Relaxed surfaces of LiScS2 (R-3m)

Miller indices refer to the conventional cell with roughly a = 3.7 Å, c = 18.1 Å. A slab's termination, or an adsorbate's site, needn't be the most stable one. Unless it was free, the lattice is the bulk crystal's, which may come from another functional.

A (10-14) slab (6 Li, 12 S and 6 Sc atoms), relaxed in r2SCAN+rVV10:
24
Lattice="3.678 0 0 0 7.3884 0 0 0 27.9944" pbc="T T F"
S 0 3.816 7.365
S 0 7.33 7.489
Li 1.839 1.99 7.567
Sc 1.839 5.508 7.648
Li 0 3.72 9.984
Sc 0 0.061 10.058
S 1.839 1.848 10.113
S 1.839 5.619 10.116
S 0 0.065 12.649
Sc 1.839 1.868 12.702
S 0 3.669 12.725
Li 1.839 5.558 12.731
Li 0 0 15.264
S 1.839 1.888 15.269
Sc 0 3.689 15.293
S 1.839 5.492 15.346
S 0 3.71 17.881
Sc 1.839 5.497 17.936
S 0 7.327 17.878
Li 1.839 1.838 18.011
Sc 0 0.05 20.346
Li 0 3.568 20.427
S 1.839 5.616 20.505
S 1.839 1.742 20.629

A (10-14) slab (8 Li, 16 S and 8 Sc atoms), relaxed in r2SCAN+rVV10 with the first 8 atoms held:
32
Lattice="3.678 0 0 0 7.3884 0 0 0 33.2073" pbc="T T F"
Li 0 0 15.3
S 1.839 1.891 15.269
Sc 0 3.694 15.3
S 1.839 5.497 15.332
Li 1.839 1.831 17.907
S 0 3.722 17.876
Sc 1.839 5.525 17.907
S 0 7.328 17.938
S 0 3.814 7.364
S 0 7.328 7.49
Li 1.839 1.986 7.566
Sc 1.839 5.506 7.648
Li 0 3.717 9.985
Sc 0 0.058 10.06
S 1.839 1.845 10.113
S 1.839 5.616 10.116
S 0 0.066 12.65
Sc 1.839 1.869 12.699
S 0 3.668 12.727
Li 1.839 5.559 12.724
Li 0 3.661 20.483
S 1.839 5.551 20.48
Sc 0 7.351 20.509
S 1.839 1.765 20.557
Sc 1.839 1.773 23.147
S 0 3.603 23.091
S 0 7.374 23.095
Li 1.839 5.502 23.222
Sc 0 3.714 25.56
Li 0 7.233 25.641
S 1.839 1.891 25.717
S 1.839 5.406 25.843
